Relaxed surfaces of CuGa11Ti4 (I4/mmm)

Miller indices refer to the conventional cell with roughly a = 7.9 Å, c = 7.8 Å. A slab's termination, or an adsorbate's site, needn't be the most stable one. Unless it was free, the lattice is the bulk crystal's, which may come from another functional.

A (111) slab (4 Cu, 44 Ga and 16 Ti atoms), relaxed in RPBE:
64
Lattice="11.2824 0 0 5.5459 9.8252 0 0 0 21.7796" pbc="T T F"
Ga 2.809 0.036 7.12
Ga 5.76 0.07 7.147
Ga 1.412 2.428 7.12
Ga 2.892 4.982 7.147
Ga 8.663 0.099 7.152
Ga 7.086 2.509 7.243
Ga 5.668 4.937 7.243
Ga 8.52 4.974 7.158
Ga 11.35 4.99 7.171
Ga 9.925 7.431 7.171
Ga 4.344 7.496 7.152
Cu 0.119 0.069 7.43
Ti 4.277 2.497 7.479
Ti 9.916 2.601 7.6
Ti 7.139 7.357 7.6
Ti 12.732 7.434 7.582
Ga 4.409 0.931 9.635
Ga 10.014 0.883 9.641
Ga 2.978 3.382 9.635
Ga 5.691 8.287 9.641
Cu 5.727 3.344 9.655
Ga 8.43 3.35 9.694
Ga 11.418 3.371 9.668
Ga 7.062 5.695 9.694
Ga 12.733 5.803 9.74
Ga 11.313 8.236 9.74
Ga 8.548 8.286 9.668
Ga 14.176 8.277 9.658
Ti 9.904 5.783 9.794
Ti 7.21 0.836 9.883
Ti 1.557 0.909 9.899
Ti 4.272 5.868 9.883
Ti 12.842 4.124 11.896
Ti 15.557 9.083 11.88
Ti 9.904 9.156 11.896
Ga 5.801 1.756 12.04
Ga 4.381 4.189 12.04
Ti 7.21 4.209 11.986
Ga 2.938 1.715 12.122
Ga 8.566 1.706 12.111
Ga 11.423 1.706 12.138
Ga 10.052 4.297 12.086
Ga 5.696 6.621 12.111
Ga 8.684 6.642 12.086
Cu 11.387 6.648 12.125
Ga 14.136 6.61 12.144
Ga 7.1 9.109 12.138
Ga 12.705 9.061 12.144
Ti 4.382 2.559 14.198
Ti 9.975 2.635 14.18
Ti 7.198 7.391 14.18
Cu 0.167 0.098 14.35
Ti 12.837 7.495 14.3
Ga 11.446 5.055 14.536
Ga 10.029 7.483 14.536
Ga 2.905 0.068 14.628
Ga 5.808 0.097 14.632
Ga 1.487 2.496 14.628
Ga 7.189 2.561 14.608
Ga 2.939 5.01 14.632
Ga 5.764 5.002 14.608
Ga 8.594 5.018 14.622
Ga 8.759 0.13 14.66
Ga 4.419 7.564 14.66

A (111) slab with H added as an adsorbate (4 Cu, 44 Ga, 1 H and 16 Ti atoms), relaxed in RPBE with the first 32 atoms held:
65
Lattice="11.2824 0 0 5.5459 9.8252 0 0 0 21.7796" pbc="T T F"
Ga 2.809 0.036 5.87
Ga 5.76 0.07 5.897
Ga 8.663 0.099 5.902
Ga 1.412 2.428 5.87
Ga 2.892 4.982 5.897
Ga 8.52 4.974 5.908
Ga 11.35 4.99 5.921
Ga 9.925 7.431 5.921
Ga 4.344 7.496 5.902
Ga 7.086 2.509 5.993
Ga 5.668 4.937 5.993
Cu 0.119 0.069 6.18
Ti 4.277 2.497 6.229
Ti 9.916 2.601 6.35
Ti 7.139 7.357 6.35
Ti 12.732 7.434 6.332
Ga 4.409 0.931 8.385
Ga 10.014 0.883 8.391
Cu 5.727 3.344 8.405
Ga 2.978 3.382 8.385
Ga 8.43 3.35 8.444
Ga 11.418 3.371 8.418
Ga 7.062 5.695 8.444
Ga 5.691 8.287 8.391
Ga 8.548 8.286 8.418
Ga 14.176 8.277 8.408
Ti 9.904 5.783 8.544
Ga 12.733 5.803 8.49
Ga 11.313 8.236 8.49
Ti 7.21 0.836 8.633
Ti 1.557 0.909 8.649
Ti 4.272 5.868 8.633
Ti 15.547 9.069 10.637
Ti 9.904 9.155 10.649
Ti 12.828 4.11 10.653
Ti 7.205 4.206 10.744
Ga 5.803 1.757 10.78
Ga 4.377 4.192 10.794
Ga 10.041 4.298 10.837
Ga 8.665 6.654 10.832
Ga 2.945 1.717 10.863
Ga 8.569 1.702 10.859
Ga 11.418 1.697 10.877
Ga 5.699 6.623 10.87
Cu 11.374 6.644 10.871
Ga 14.105 6.595 10.859
Ga 7.095 9.117 10.898
Ga 12.7 9.057 10.891
Ti 4.399 2.55 12.948
Ti 9.987 2.622 12.934
Ti 7.18 7.416 12.98
Ti 12.849 7.479 13.045
Cu 0.204 0.16 13.14
Ga 11.439 5.046 13.289
Ga 4.31 7.449 13.345
Ga 10.017 7.476 13.288
Ga 2.992 0.086 13.359
Ga 5.855 0.086 13.389
Ga 8.79 0.126 13.407
Ga 1.493 2.481 13.386
Ga 7.197 2.554 13.362
Ga 2.914 4.928 13.397
Ga 5.768 4.98 13.391
Ga 8.595 5.011 13.388
H 5.926 8.506 13.989

A (111) slab with H added as an adsorbate (4 Cu, 44 Ga, 1 H and 16 Ti atoms), relaxed in RPBE with the first 32 atoms held:
65
Lattice="11.2824 0 0 5.5459 9.8252 0 0 0 21.7796" pbc="T T F"
Ga 2.809 0.036 5.87
Ga 5.76 0.07 5.897
Ga 8.663 0.099 5.902
Ga 1.412 2.428 5.87
Ga 2.892 4.982 5.897
Ga 8.52 4.974 5.908
Ga 11.35 4.99 5.921
Ga 9.925 7.431 5.921
Ga 4.344 7.496 5.902
Ga 7.086 2.509 5.993
Ga 5.668 4.937 5.993
Cu 0.119 0.069 6.18
Ti 4.277 2.497 6.229
Ti 9.916 2.601 6.35
Ti 7.139 7.357 6.35
Ti 12.732 7.434 6.332
Ga 4.409 0.931 8.385
Ga 10.014 0.883 8.391
Cu 5.727 3.344 8.405
Ga 2.978 3.382 8.385
Ga 8.43 3.35 8.444
Ga 11.418 3.371 8.418
Ga 7.062 5.695 8.444
Ga 5.691 8.287 8.391
Ga 8.548 8.286 8.418
Ga 14.176 8.277 8.408
Ti 9.904 5.783 8.544
Ga 12.733 5.803 8.49
Ga 11.313 8.236 8.49
Ti 7.21 0.836 8.633
Ti 1.557 0.909 8.649
Ti 4.272 5.868 8.633
Ti 12.838 4.114 10.646
Ti 9.894 9.155 10.647
Ti 7.207 4.207 10.75
Ti 15.534 9.075 10.66
Ga 8.569 1.722 10.844
Ga 5.79 1.767 10.766
Ga 4.374 4.193 10.785
Ga 10.06 4.3 10.83
Ga 8.686 6.637 10.825
Ga 2.933 1.714 10.872
Ga 11.421 1.698 10.889
Ga 5.696 6.619 10.856
Ga 14.116 6.61 10.889
Cu 11.392 6.652 10.867
Ga 7.096 9.101 10.876
Ga 12.695 9.078 10.9
Ti 4.385 2.566 12.946
Ti 9.987 2.656 12.936
Ti 7.223 7.376 12.923
Cu 0.235 0.066 13.122
Ti 12.86 7.547 13.074
Ga 5.642 0.114 13.336
Ga 7.202 2.53 13.349
Ga 11.461 5.058 13.3
Ga 10.032 7.465 13.276
Ga 2.859 0.057 13.392
Ga 8.972 0.18 13.371
Ga 1.492 2.506 13.384
Ga 2.949 5.014 13.385
Ga 5.788 4.978 13.357
Ga 8.605 5.013 13.382
Ga 4.48 7.501 13.374
H 13.141 9.139 14.11

A (111) slab with H added as an adsorbate (4 Cu, 44 Ga, 1 H and 16 Ti atoms), relaxed in RPBE with the first 32 atoms held:
65
Lattice="11.2824 0 0 5.5459 9.8252 0 0 0 21.7796" pbc="T T F"
Ga 2.809 0.036 5.87
Ga 5.76 0.07 5.897
Ga 8.663 0.099 5.902
Ga 1.412 2.428 5.87
Ga 2.892 4.982 5.897
Ga 8.52 4.974 5.908
Ga 11.35 4.99 5.921
Ga 9.925 7.431 5.921
Ga 4.344 7.496 5.902
Ga 7.086 2.509 5.993
Ga 5.668 4.937 5.993
Cu 0.119 0.069 6.18
Ti 4.277 2.497 6.229
Ti 9.916 2.601 6.35
Ti 7.139 7.357 6.35
Ti 12.732 7.434 6.332
Ga 4.409 0.931 8.385
Ga 10.014 0.883 8.391
Cu 5.727 3.344 8.405
Ga 2.978 3.382 8.385
Ga 8.43 3.35 8.444
Ga 11.418 3.371 8.418
Ga 7.062 5.695 8.444
Ga 5.691 8.287 8.391
Ga 8.548 8.286 8.418
Ga 14.176 8.277 8.408
Ti 9.904 5.783 8.544
Ga 12.733 5.803 8.49
Ga 11.313 8.236 8.49
Ti 7.21 0.836 8.633
Ti 1.557 0.909 8.649
Ti 4.272 5.868 8.633
Ti 9.899 9.148 10.65
Ti 15.558 9.087 10.638
Ti 12.847 4.116 10.679
Ti 7.207 4.201 10.744
Ga 11.395 1.703 10.836
Ga 5.781 1.759 10.789
Ga 4.38 4.184 10.784
Ga 10.054 4.293 10.833
Ga 8.683 6.632 10.826
Ga 14.121 6.636 10.848
Ga 2.929 1.708 10.891
Ga 8.554 1.704 10.864
Ga 5.692 6.614 10.868
Cu 11.382 6.644 10.873
Ga 7.098 9.099 10.883
Ga 12.695 9.066 10.895
Ti 9.983 2.627 12.929
Ti 7.22 7.373 12.929
Ti 4.352 2.581 12.988
Ti 12.854 7.5 13.044
Cu 0.175 0.058 13.107
Ga 1.389 2.363 13.348
Ga 11.493 5.024 13.265
Ga 3.014 5.155 13.31
Ga 10.05 7.457 13.289
Ga 5.806 0.101 13.397
Ga 8.759 0.131 13.422
Ga 7.183 2.558 13.375
Ga 5.806 5.004 13.381
Ga 8.622 5.012 13.38
Ga 4.463 7.598 13.426
Ga 8.477 9.822 13.362
H 2.869 3.185 14.074
